Relaxed structures from a DFT study of these cases:
- an As dangling bond (backed by two Ga and one In) with added H near the interface of Al2O3 on In0.5Ga0.5As(110)
- an As dangling bond (backed by two Ga and one In) near the interface of Al2O3 on In0.5Ga0.5As(110)

They can include metastable forms and reference structures, such as a clean host or a free molecule. Learned potentials proposed many of the starting structures, and made any amorphous part.

A periodic cell (Al60As54Ga30H4In24O90), relaxed in r2SCAN:
262
Lattice="11.849 0 0 0 12.4576 0 0.4713 -0.3127 30.4117" pbc="T T T"
As 1.626 4.108 0.15
As 1.604 8.215 0.192
As 7.353 8.27 0.17
As 1.607 12.406 0.326
As 7.818 4.159 0.439
Ga 3.069 6.171 0.487
Ga 9.071 1.916 0.641
Ga 8.896 6.471 0.661
Ga 8.928 10.047 0.714
Ga 2.708 10.275 0.843
As 7.72 12.293 0.795
Ga 2.725 2.069 0.867
H 8.518 12.306 2.083
In 0.197 4.11 2.361
In 0.255 8.204 2.443
In 6.098 4.144 2.49
In 6.043 8.19 2.455
In 0.143 12.336 2.511
As 10.463 2.012 2.647
As 4.431 2.096 2.62
As 4.414 6.143 2.58
As 10.418 6.186 2.571
As 4.385 10.231 2.629
As 10.42 10.222 2.647
In 5.821 12.377 2.685
As 1.664 4.083 4.583
As 7.633 4.065 4.626
Ga 9.004 6.148 4.641
As 1.716 8.183 4.628
As 7.6 8.201 4.59
As 1.702 12.362 4.642
Ga 3.036 2.019 4.694
Ga 8.973 1.978 4.664
Ga 3.101 6.117 4.657
Ga 3.045 10.271 4.716
Ga 8.962 10.273 4.657
As 7.572 12.361 4.67
As 10.326 1.96 6.747
In 6.031 4.04 6.72
In 11.922 4.042 6.673
As 4.423 6.104 6.734
As 10.327 6.119 6.734
In 6.019 8.183 6.693
In 11.925 8.193 6.671
As 10.331 10.277 6.711
In 11.936 12.353 6.709
As 4.404 1.98 6.762
As 4.425 10.267 6.762
In 6.006 12.36 6.774
Ga 8.975 1.947 8.845
Ga 3.011 1.967 8.822
As 1.638 4.031 8.789
As 7.612 4.022 8.824
Ga 3.021 6.099 8.769
Ga 8.969 6.11 8.82
As 1.659 8.18 8.764
As 7.607 8.184 8.787
Ga 3.028 10.255 8.809
Ga 8.964 10.268 8.774
As 1.663 12.336 8.808
As 7.597 12.341 8.847
As 4.409 6.081 10.809
In 11.906 8.182 10.841
As 10.301 10.258 10.838
As 4.365 1.935 10.906
In 5.987 3.989 10.886
In 11.916 4.002 10.904
As 10.317 6.085 10.91
In 5.995 8.161 10.86
As 4.401 10.236 10.869
In 5.971 12.333 10.913
In 11.922 12.325 10.898
As 10.302 1.936 10.954
Ga 3.021 6.105 12.831
As 1.654 8.163 12.91
Ga 8.863 10.278 12.851
As 7.493 -0.128 13.034
Ga 3.027 1.904 13.005
As 1.701 4.006 12.966
As 7.572 3.987 13.018
Ga 8.911 6.081 12.969
As 7.56 8.153 12.961
Ga 3.087 10.219 12.964
As 1.684 12.273 12.98
Ga 8.939 1.879 13.062
In 5.689 4.034 14.811
As 10.227 10.197 14.838
As 4.286 6.192 14.947
In 11.734 8.105 14.86
As 10.249 5.952 15.03
As 4.458 10.245 15.045
In 11.817 12.254 14.966
As 10.382 1.939 15.096
In 11.98 3.98 15.064
In 6.025 8.153 15.101
As 4.382 1.857 15.16
In 6.176 -0.144 15.359
Ga 2.524 6.357 16.68
Ga 2.733 9.966 16.784
H 6.792 3.319 16.889
Ga 8.915 10.203 16.919
As 1.661 12.253 16.978
Ga 2.792 2.004 17.063
Ga 8.919 5.828 17.135
As 1.049 8.218 17.101
As 7.584 7.965 17.215
As 1.488 4.193 17.301
As 7.794 -0.119 17.411
Ga 9.58 1.754 17.477
As 7.918 3.662 17.87
H 3.484 9.54 18.195
O 3.546 6.685 18.251
O 10.364 10.05 18.268
O 10.943 2.873 18.495
O 3.41 1.512 18.908
O 10.008 5.562 18.894
O 10.463 0.563 19.016
O 4.968 4.137 19.012
Al 11.406 4.496 19.155
Al 11.009 11.412 19.186
Al 2.143 0.182 19.322
Al 3.846 5.39 19.393
Al 3.88 8.011 19.386
Al 7.081 8.492 19.634
O 5.267 9.126 19.567
Al 9.787 9.168 19.718
O 8.092 9.925 19.669
O 0.807 11.238 19.768
O 8.828 7.724 19.87
Al 11.219 1.883 19.99
Al 4.074 2.783 19.983
Al 6.407 4.049 20.076
O 6.309 11.625 20.083
O 2.814 4.174 20.212
O 3.253 11.305 20.207
O 1.141 1.399 20.289
O 5.912 2.35 20.341
Al 9.032 6.097 20.28
O 2.305 8.405 20.296
O 0.705 5.731 20.384
O 4.577 6.663 20.404
Al 4.917 10.659 20.376
O 7.375 5.497 20.535
Al 1.923 10.139 20.52
Al 6.342 0.753 20.736
O 11.329 8.604 20.654
O 10.108 10.811 20.749
Al 8.113 11.256 20.749
O 10.985 3.647 20.785
Al 0.82 7.438 20.864
O 8.076 0.595 21.09
O 6.748 7.994 21.388
Al 1.684 4.66 21.477
Al 5.958 6.348 21.514
O 10.704 1.216 21.682
O 3.58 2.2 21.661
O 5.429 4.541 21.741
Al 1.901 1.835 21.808
O 9.864 5.986 21.89
Al 11.224 10.009 21.957
O 5.288 0.465 22.072
O 1.237 10.014 22.146
O 5.016 10.232 22.131
Al 9.047 1.452 22.227
Al 10.237 4.255 22.267
O 7.79 10.535 22.385
O 1.18 3.251 22.528
Al 6.501 9.284 22.543
O 8.79 3.183 22.617
O 2.655 5.495 22.68
O 0.611 7.119 22.687
O 1.458 0.543 22.962
Al 4.866 2.03 22.968
Al 10.676 7.205 23.005
Al 11.511 0.464 23.058
O 5.23 6.614 23.11
Al 4.37 5.046 23.21
O 10.462 8.932 23.163
Al 4.802 11.664 23.246
O 11.077 11.287 23.295
O 8.972 0.48 23.71
O 11.171 4.436 23.736
Al 2.006 9.707 23.706
O 2.938 8.23 23.806
O 6.492 2.018 23.884
Al 2.014 6.663 23.902
Al 7.992 11.426 23.941
O 4.324 3.475 24.011
O 4.135 0.792 24.148
Al 7.643 3.349 24.104
O 3.233 10.957 24.132
O 6.184 8.752 24.17
O 6.296 11.736 24.201
Al 0.507 3.041 24.306
O 11.219 1.604 24.366
Al 4.575 7.662 24.365
Al 2.395 0.604 24.484
O 6.984 4.807 24.642
O 10.177 6.774 24.633
Al 10.752 10.077 24.587
O 3.628 6.075 24.882
O 0.735 9.719 24.904
O 8.897 10.313 24.95
O 2.106 2.283 24.952
Al 9.546 1.321 25.229
Al 6.054 0.737 25.258
Al 11.277 5.386 25.271
O 8.862 2.961 25.351
O 0.95 6.443 25.386
Al 3.738 2.851 25.552
O 12.128 3.883 25.869
Al 6.586 8.545 25.89
O 2.094 -0.152 26.043
O 7.758 0.522 25.962
Al 3.352 11.061 25.969
O 7.564 7.055 26.076
O 4.853 8.207 26.1
Al 9.313 7.077 26.162
O 5.045 1.85 26.332
Al 6.89 5.354 26.275
O 4.953 11.5 26.315
O 10.806 10.352 26.364
Al 3.818 5.661 26.608
O 3.03 4.036 26.724
O 10.237 5.691 26.768
O 2.551 9.745 26.821
Al 0.685 9.98 26.761
Al 9.016 10.138 26.779
O 10.13 1.457 26.881
O 7.169 9.859 26.915
O 5.406 5.474 27.057
Al 1.223 6.859 27.136
Al 9.021 3.092 27.154
Al 1.365 3.71 27.258
O 9.484 8.413 27.296
O 2.939 7.002 27.428
O 7.766 4.35 27.479
Al 3.78 8.599 27.492
O 12.183 8.314 27.584
Al 7.95 0.38 27.726
Al 5.787 10.768 27.69
Al 1.79 0.361 27.807
O 0.978 2.013 27.819
O 0.783 5.315 27.954
O 0.527 11.499 27.954
O 9.109 11.506 27.975
Al 4.984 1.251 28.079
O 6.312 -0.084 28.296
O 3.415 0.597 28.277
Al 11.12 1.896 28.251
O 8.075 2.03 28.271
O 10.435 3.546 28.324
Al 10.896 5.247 28.355
O 4.778 9.601 28.475
Al 10.701 8.286 28.628
Al 6.976 3.36 28.841
Al 10.755 11.515 28.788
O 5.454 2.616 29.015
O 10.535 6.637 29.363
O 10.718 0.745 29.51
O 10.605 9.846 29.499
H 4.612 5.866 29.754

A periodic cell (Al60As54Ga30H5In24O90, charge -1), relaxed in r2SCAN:
263
Lattice="11.849 0 0 0 12.4576 0 0.4713 -0.3127 30.4117" pbc="T T T"
As 1.675 4.148 0.079
As 1.662 8.255 0.147
As 7.335 8.28 0.155
As 1.651 0.001 0.278
As 7.806 4.153 0.436
Ga 3.122 6.211 0.457
Ga 9.048 1.899 0.668
Ga 8.864 6.475 0.656
Ga 8.921 10.033 0.725
Ga 2.792 2.118 0.812
Ga 2.76 10.321 0.796
As 7.704 12.278 0.783
H 8.504 12.289 2.075
In 0.209 4.164 2.284
In 0.286 8.229 2.394
In 6.107 4.182 2.51
As 10.426 6.229 2.521
In 6.053 8.235 2.46
In 0.167 12.359 2.458
As 10.503 2.043 2.606
As 4.47 2.116 2.574
As 4.431 6.183 2.569
As 10.458 10.24 2.606
As 4.404 10.283 2.605
In 5.877 12.406 2.752
As 1.643 4.167 4.509
Ga 9.019 1.994 4.632
Ga 2.991 2.077 4.58
As 7.706 4.111 4.591
Ga 9.039 6.215 4.615
As 1.731 8.232 4.592
As 7.636 8.269 4.572
Ga 9.012 10.341 4.636
As 1.722 12.387 4.584
Ga 3.113 6.172 4.651
Ga 3.072 10.301 4.701
As 7.621 12.401 4.727
In 0.111 4.12 6.648
In 0.137 -0.03 6.679
As 10.375 2.031 6.712
As 4.137 2.504 6.728
H 3.211 3.831 6.715
In 6.143 4.198 6.697
As 4.462 6.221 6.713
As 10.36 6.194 6.708
In 0.114 8.264 6.659
In 6.037 8.309 6.674
As 10.379 10.349 6.697
As 4.485 10.404 6.702
In 5.867 0.26 6.761
Ga 3.058 6.192 8.748
Ga 3.092 10.322 8.725
As 1.716 -0.06 8.781
As 7.639 -0.053 8.768
Ga 9.024 1.988 8.81
As 7.684 4.087 8.813
As 1.641 4.151 8.794
Ga 9.011 6.191 8.801
As 1.701 8.269 8.753
As 7.657 8.267 8.755
Ga 9.015 10.357 8.771
Ga 3.002 2.062 8.89
As 4.453 6.171 10.798
In 6.054 8.243 10.828
As 4.48 10.333 10.774
As 10.363 10.331 10.847
In 11.974 -0.054 10.862
In 6.074 -0.038 10.865
As 4.444 2.013 10.918
As 10.373 2.029 10.897
In 6.042 4.092 10.866
In 11.953 4.117 10.901
As 10.36 6.195 10.9
In 11.976 8.266 10.854
Ga 3.169 10.326 12.843
Ga 8.915 10.355 12.846
As 1.765 -0.086 12.926
Ga 3.116 6.171 12.858
As 1.768 8.259 12.902
As 7.585 -0.012 13.009
Ga 3.122 2.003 13.018
Ga 8.979 2.029 12.954
As 1.767 4.092 12.953
As 7.601 4.111 12.998
Ga 8.983 6.182 12.959
As 7.603 8.238 12.951
In 11.855 -0.112 14.858
In 11.957 8.328 14.937
As 10.268 10.289 14.858
As 4.573 10.398 14.873
As 10.456 2.052 14.964
In 12.05 4.103 15.04
As 4.379 6.164 14.977
As 10.437 6.174 14.996
In 5.998 8.22 15.037
In 6.001 4.084 15.109
As 4.452 1.996 15.167
In 6.241 -0.007 15.306
Ga 2.619 6.458 16.687
Ga 3.03 10.328 16.741
As 1.598 -0.087 16.934
Ga 8.927 10.271 16.922
Ga 2.801 2.027 17.024
As 7.915 3.851 16.979
Ga 9.024 6.035 17.003
As 7.573 8.067 17.168
As 1.394 8.493 17.152
Ga 9.569 1.805 17.271
As 1.501 4.26 17.334
As 7.82 -0.01 17.445
H 3.998 10.461 17.991
H 7.17 3.979 18.294
O 3.593 6.624 18.329
O 10.333 9.969 18.287
O 10.802 2.795 18.453
O 3.405 1.429 18.912
O 9.978 5.526 18.863
O 10.463 0.457 19.064
O 4.98 4.044 19.144
Al 11.336 4.409 19.082
Al 10.987 11.322 19.205
Al 2.105 0.125 19.294
Al 3.784 5.261 19.399
Al 3.864 7.825 19.583
Al 7.041 8.42 19.613
O 5.162 9.005 19.578
Al 9.741 9.081 19.723
O 8.048 9.851 19.683
O 0.792 11.158 19.741
O 8.765 7.64 19.889
Al 11.165 1.797 19.964
Al 4.024 2.661 20.003
O 6.267 11.543 20.07
O 2.778 4.059 20.245
O 1.107 1.344 20.282
Al 9.004 6.004 20.259
Al 4.854 10.593 20.325
O 3.199 11.263 20.261
O 5.938 2.277 20.422
Al 6.243 3.994 20.398
O 0.721 5.687 20.428
O 2.304 8.347 20.361
O 7.348 5.366 20.543
O 4.517 6.473 20.53
Al 1.888 10.088 20.545
O 10.95 3.586 20.74
O 11.291 8.521 20.666
Al 6.314 0.651 20.763
O 10.067 10.717 20.766
Al 8.103 11.176 20.762
Al 0.793 7.376 20.907
O 8.045 0.502 21.116
O 6.691 7.925 21.39
Al 1.66 4.592 21.505
Al 5.935 6.298 21.612
O 10.672 1.178 21.703
O 3.548 2.125 21.691
Al 1.857 1.764 21.811
O 5.446 4.476 21.924
O 9.831 5.906 21.881
Al 11.178 9.93 21.973
O 5.24 0.388 22.082
O 4.972 10.161 22.102
Al 9.011 1.384 22.238
O 1.188 9.944 22.161
Al 10.22 4.173 22.252
O 7.757 10.459 22.392
O 1.137 3.179 22.54
Al 6.451 9.233 22.546
O 8.746 3.119 22.611
O 2.623 5.418 22.729
O 0.57 7.063 22.721
O 1.417 0.475 22.975
Al 4.823 1.949 23.009
Al 10.629 7.129 23.01
Al 11.469 0.4 23.072
O 5.196 6.572 23.182
O 10.415 8.857 23.176
Al 4.753 11.58 23.239
Al 4.322 5.006 23.348
O 11.032 11.219 23.298
O 8.938 0.412 23.718
O 11.13 4.36 23.742
Al 1.964 9.643 23.724
O 2.891 8.16 23.83
O 6.452 1.94 23.893
Al 1.961 6.6 23.925
Al 7.954 11.359 23.947
Al 7.595 3.276 24.114
O 4.276 3.396 24.061
O 3.21 10.868 24.145
O 4.091 0.707 24.169
O 6.131 8.719 24.182
O 6.256 11.659 24.188
Al 0.47 2.972 24.33
O 11.183 1.533 24.388
Al 4.524 7.632 24.412
Al 2.346 0.544 24.504
O 6.933 4.738 24.648
O 10.128 6.695 24.632
Al 10.711 10.013 24.596
O 3.593 6.009 24.919
O 0.691 9.655 24.913
O 2.067 2.217 24.971
O 8.855 10.242 24.952
Al 9.498 1.252 25.241
Al 5.993 0.628 25.288
Al 11.235 5.314 25.283
O 8.82 2.897 25.353
O 0.903 6.383 25.399
Al 3.692 2.777 25.599
O 12.1 3.824 25.888
Al 6.55 8.5 25.902
O 7.72 0.443 25.965
Al 3.33 11.014 25.987
O 2.05 -0.223 26.055
O 7.521 7.002 26.068
O 4.816 8.168 26.133
Al 9.272 7.018 26.162
O 5.028 1.797 26.341
Al 6.853 5.299 26.28
O 4.942 11.467 26.305
O 10.768 10.313 26.362
Al 3.775 5.595 26.651
O 2.989 3.974 26.756
O 10.185 5.627 26.769
O 2.521 9.695 26.828
Al 0.649 9.939 26.77
Al 8.982 10.089 26.784
O 10.08 1.397 26.89
O 7.134 9.812 26.923
O 5.372 5.422 27.066
Al 1.178 6.814 27.148
Al 8.985 3.043 27.158
Al 1.324 3.659 27.31
O 9.449 8.362 27.282
O 2.897 6.95 27.434
O 7.735 4.305 27.48
Al 3.733 8.554 27.534
O 12.142 8.271 27.578
Al 7.931 0.334 27.735
Al 5.763 10.732 27.697
O 0.942 1.949 27.829
Al 1.76 0.294 27.859
O 0.729 5.277 27.959
O 0.492 11.433 27.962
O 9.077 11.453 27.978
Al 4.974 1.213 28.089
O 3.41 0.546 28.222
O 6.288 -0.125 28.3
Al 11.084 1.835 28.253
O 8.032 1.988 28.27
O 10.407 3.49 28.317
Al 10.845 5.199 28.364
O 4.738 9.584 28.481
Al 10.66 8.246 28.624
Al 10.722 11.466 28.798
Al 6.952 3.325 28.863
O 5.425 2.58 29.027
O 10.502 6.603 29.348
O 10.698 0.687 29.506
O 10.582 9.8 29.488
H 4.679 5.906 29.733

A periodic cell (Al60As54Ga30H5In24O90, charge -1), relaxed in r2SCAN:
263
Lattice="11.849 0 0 0 12.4576 0 0.4713 -0.3127 30.4117" pbc="T T T"
As 1.672 4.135 0.07
As 1.637 8.247 0.165
As 7.364 8.29 0.164
As 1.639 12.446 0.299
As 7.828 4.176 0.437
Ga 3.105 6.203 0.453
Ga 9.073 1.929 0.657
Ga 8.901 6.49 0.668
Ga 8.939 10.058 0.723
Ga 2.779 2.107 0.82
Ga 2.74 10.309 0.814
As 7.726 12.302 0.782
H 8.525 12.318 2.069
In 0.242 4.135 2.292
In 0.286 8.222 2.426
In 6.117 4.168 2.498
As 10.448 6.203 2.547
In 6.052 8.218 2.451
In 0.174 12.368 2.49
As 10.494 2.042 2.63
As 4.457 2.117 2.588
As 4.432 6.166 2.553
As 10.461 10.246 2.624
As 4.393 10.258 2.619
In 5.841 12.395 2.69
As 1.682 4.103 4.514
As 7.664 4.092 4.614
Ga 3.126 6.136 4.645
Ga 9.025 6.179 4.626
As 1.737 8.202 4.615
As 7.639 8.244 4.558
Ga 9.017 10.297 4.644
As 1.721 12.384 4.625
As 7.619 12.368 4.645
Ga 3.066 2.04 4.673
Ga 8.996 2 4.658
Ga 3.06 10.293 4.719
In 11.852 4.068 6.567
As 4.479 1.958 6.706
In 6.056 4.058 6.712
As 4.496 6.162 6.692
As 10.312 6.164 6.733
In 6.072 8.23 6.671
In 11.95 8.209 6.669
As 10.355 10.299 6.716
In 0.11 12.381 6.704
As 10.314 1.963 6.754
As 4.442 10.29 6.759
In 6.062 12.353 6.757
H 2.942 4.052 6.958
As 2.003 4.051 8.258
Ga 3.1 6.218 8.749
Ga 3.091 1.897 8.798
As 7.625 4.04 8.814
As 1.656 8.221 8.778
As 7.621 8.209 8.789
Ga 3.032 10.28 8.816
Ga 8.984 10.285 8.797
As 1.654 12.342 8.822
Ga 8.987 1.961 8.886
Ga 8.981 6.133 8.857
As 7.612 12.352 8.86
In 0.276 3.986 10.584
As 4.414 6.103 10.828
In 5.979 -0.102 10.931
In 11.89 -0.083 10.91
As 4.372 1.954 10.916
In 5.992 4.01 10.876
As 10.355 6.018 10.901
In 6.007 8.177 10.868
In 11.879 8.152 10.859
As 4.419 10.254 10.864
As 10.315 10.268 10.865
As 10.325 2.018 10.963
As 1.673 4.014 12.918
Ga 3.048 6.06 12.877
Ga 8.908 6.056 12.909
As 1.704 8.161 12.884
Ga 8.839 10.284 12.86
As 1.726 12.305 12.947
Ga 8.909 1.912 12.996
Ga 3.046 1.968 13.035
As 7.524 3.997 13.013
As 7.56 8.152 12.973
Ga 3.093 10.235 12.95
As 7.48 -0.122 13.067
In 11.784 8.152 14.808
As 10.234 10.222 14.838
As 10.311 6.011 14.946
In 11.849 12.259 14.902
As 10.431 1.952 14.993
In 12.014 4.013 15.033
As 4.326 6.09 14.982
In 5.95 4.018 15.144
In 5.969 8.129 15.072
As 4.442 10.249 15.061
As 4.41 1.921 15.162
In 6.138 -0.114 15.378
Ga 2.529 6.331 16.66
Ga 2.713 9.927 16.78
Ga 8.932 10.243 16.919
Ga 2.788 1.947 17.024
As 7.886 3.797 16.999
Ga 8.982 5.994 17.017
As 1.627 12.216 16.99
As 1.033 8.178 17.095
As 7.571 8.044 17.187
Ga 9.558 1.755 17.3
As 1.465 4.151 17.34
As 7.801 -0.062 17.449
O 3.54 6.67 18.25
H 3.46 9.487 18.22
H 7.17 3.873 18.336
O 10.363 10.003 18.284
O 10.748 2.819 18.466
O 3.41 1.467 18.917
O 9.96 5.545 18.851
O 10.478 0.487 19.04
O 4.972 4.123 19.113
Al 11.316 4.426 19.072
Al 11.026 11.358 19.19
Al 2.123 0.156 19.32
Al 3.804 5.377 19.388
Al 3.861 8.009 19.371
Al 7.072 8.483 19.625
O 5.265 9.105 19.587
Al 9.768 9.136 19.731
O 8.083 9.91 19.687
O 0.814 11.202 19.792
O 8.797 7.696 19.882
Al 11.164 1.833 19.959
Al 4.019 2.746 19.977
O 6.301 11.615 20.091
O 2.799 4.155 20.233
O 3.254 11.288 20.224
O 1.115 1.391 20.275
Al 9.008 6.059 20.251
O 2.301 8.391 20.321
O 5.936 2.356 20.421
Al 6.243 4.077 20.358
O 0.711 5.739 20.423
O 4.551 6.644 20.413
Al 4.913 10.644 20.385
O 7.351 5.437 20.517
Al 1.933 10.121 20.547
O 10.959 3.628 20.739
O 11.305 8.577 20.68
Al 6.333 0.732 20.765
O 10.097 10.781 20.764
Al 8.13 11.247 20.753
Al 0.813 7.431 20.881
O 8.066 0.581 21.111
O 6.744 7.99 21.406
Al 1.669 4.662 21.489
Al 5.906 6.403 21.554
O 10.686 1.223 21.694
O 3.556 2.19 21.669
Al 1.867 1.829 21.798
O 5.413 4.584 21.865
O 9.843 5.966 21.873
Al 11.211 9.992 21.969
O 5.255 0.451 22.082
O 5.005 10.219 22.143
Al 9.031 1.452 22.238
Al 10.239 4.239 22.242
O 1.225 9.999 22.165
O 7.783 10.533 22.394
O 1.154 3.244 22.528
O 8.769 3.185 22.614
Al 6.495 9.287 22.561
O 2.63 5.485 22.719
O 0.588 7.127 22.712
O 1.438 0.539 22.965
Al 4.832 2.016 22.988
Al 10.648 7.196 22.993
Al 11.491 0.459 23.064
O 5.183 6.659 23.139
O 10.439 8.925 23.179
Al 4.332 5.081 23.318
O 11.061 11.28 23.302
Al 4.78 11.65 23.257
O 8.958 0.48 23.719
O 11.15 4.423 23.733
Al 1.984 9.707 23.728
O 2.908 8.228 23.845
O 6.47 2.015 23.882
Al 1.974 6.669 23.912
Al 7.978 11.426 23.947
O 4.296 3.466 24.035
Al 7.62 3.348 24.108
O 3.222 10.945 24.147
O 4.112 0.782 24.165
O 6.168 8.77 24.193
O 6.281 11.736 24.202
Al 0.49 3.037 24.313
O 11.204 1.598 24.375
Al 4.547 7.694 24.403
Al 2.368 0.602 24.494
O 6.941 4.801 24.649
O 10.148 6.756 24.622
Al 10.732 10.075 24.596
O 3.625 6.068 24.908
O 0.713 9.721 24.919
O 2.086 2.279 24.959
O 8.876 10.312 24.957
Al 9.528 1.322 25.234
Al 6.033 0.725 25.271
Al 11.257 5.378 25.269
O 8.842 2.964 25.351
O 0.926 6.442 25.393
Al 3.714 2.84 25.573
O 12.119 3.884 25.875
Al 6.572 8.551 25.911
O 7.741 0.521 25.967
Al 3.341 11.071 25.987
O 2.071 -0.155 26.051
O 7.544 7.054 26.076
O 4.837 8.223 26.13
Al 9.295 7.075 26.154
O 5.041 1.857 26.336
Al 6.87 5.355 26.284
O 4.948 11.507 26.316
O 10.786 10.363 26.369
Al 3.8 5.655 26.64
O 3.012 4.032 26.74
O 10.213 5.687 26.762
O 2.537 9.753 26.835
Al 0.667 9.99 26.772
Al 9.001 10.143 26.786
O 10.107 1.459 26.884
O 7.154 9.864 26.932
O 5.393 5.482 27.075
Al 1.2 6.866 27.142
Al 9.005 3.096 27.156
Al 1.347 3.713 27.287
O 9.469 8.414 27.283
O 2.919 7.006 27.43
O 7.753 4.356 27.481
Al 3.755 8.608 27.525
O 12.163 8.322 27.58
Al 7.942 0.387 27.732
Al 5.775 10.779 27.7
Al 1.777 0.357 27.836
O 0.959 2.006 27.817
O 0.757 5.326 27.953
O 0.511 11.495 27.959
O 9.094 11.511 27.978
Al 4.983 1.264 28.083
O 3.416 0.606 28.246
O 6.302 -0.074 28.301
Al 11.104 1.894 28.25
O 8.058 2.038 28.272
O 10.425 3.547 28.317
Al 10.872 5.252 28.354
O 4.759 9.623 28.49
Al 10.681 8.292 28.623
Al 10.74 11.518 28.794
Al 6.972 3.371 28.858
O 5.447 2.627 29.021
O 10.525 6.647 29.351
O 10.715 0.744 29.506
O 10.597 9.849 29.489
H 4.649 5.913 29.719
